Relaxed point defects in Zr7O8N4 (P1)

Each is one defect in a periodic cell, named by the atoms that it adds and removes. Nearby atoms may have rearranged, and its site needn't be the most stable one. Unless it was free, the lattice is the bulk crystal's, which may come from another functional.

One interstitial F atom (FN16O32Zr28, net moment 1 μB), relaxed in r2SCAN with the lattice free:
77
Lattice="7.2362 -6.166 0.0173 10.4252 4.8834 6.0868 13.6103 8.515 18.2747" pbc="T T T"
O 8.27 -4.573 1.287
Zr 6.888 -2.945 1.683
N 8.204 -1.85 2.887
N 3.106 0.807 2.856
Zr 7.401 0.201 3.378
O 5.795 2.33 3.563
N 10.482 -2.266 4.424
Zr 3.943 1.896 4.504
Zr 14.343 -2.595 4.78
O 8.044 1.646 5.039
N 13.213 -0.768 5.117
O 10.321 0.519 5.933
O 11.472 2.99 6.009
Zr 11.397 -1.301 6.076
O 5.243 2.913 6.066
Zr 17.521 -1.301 6.157
O 15.165 -1.803 6.643
Zr 14.441 0.166 6.773
O 12.51 0.374 7.503
O 9.071 1.88 7.813
Zr 11.146 1.962 7.777
O 15.243 1.863 7.897
O 10.165 4.244 8.148
Zr 8.112 3.6 8.641
Zr 14.434 3.7 8.734
N 14.637 -0.588 8.971
N 12.43 3.112 8.958
Zr 11.557 5.207 9.447
O 17.323 0.735 9.646
F 15.603 4.907 10.19
Zr 15.357 0.683 10.518
N 14.589 2.604 10.605
Zr 18.649 2.234 10.934
Zr 12.343 2.271 10.912
N 11.186 4.13 11.218
N 17.616 4.046 11.309
O 12.306 6.505 11.283
O 16.721 1.663 12.065
Zr 15.717 3.645 12.112
O 14.448 5.375 12.29
O 19.519 3.061 12.74
O 13.016 3.045 12.752
Zr 12.417 5.017 12.925
Zr 18.736 5.039 12.863
O 16.769 5.269 13.582
Zr 15.31 6.764 13.913
O 15.418 3.015 14.138
O 13.255 6.673 14.147
O 21.671 2.983 14.196
Zr 19.634 2.383 14.768
N 17.642 1.878 15.003
N 18.864 4.341 15.083
N 16.549 7.974 15.149
Zr 16.811 3.927 15.505
Zr 23.028 3.993 15.49
O 21.496 5.702 15.732
O 15.294 5.628 15.79
Zr 19.565 5.6 16.614
N 18.832 7.564 16.631
N 12.585 7.608 16.653
Zr 16.573 7.132 17.069
N 22.486 2.891 17.243
O 23.659 5.192 17.252
O 17.486 5.282 17.295
O 25.941 4.096 18.133
O 19.655 4.141 18.191
O 20.901 6.518 18.164
Zr 19.846 8.512 18.243
O 17.284 8.005 18.851
Zr 23.875 3.815 19.022
O 20.881 10.106 19.732
O 24.697 5.508 19.893
Zr 26.781 5.566 19.958
O 19.682 7.776 20.188
Zr 23.81 7.214 20.812
N 23.027 9.141 21.19
Zr 23.722 10.511 22.62
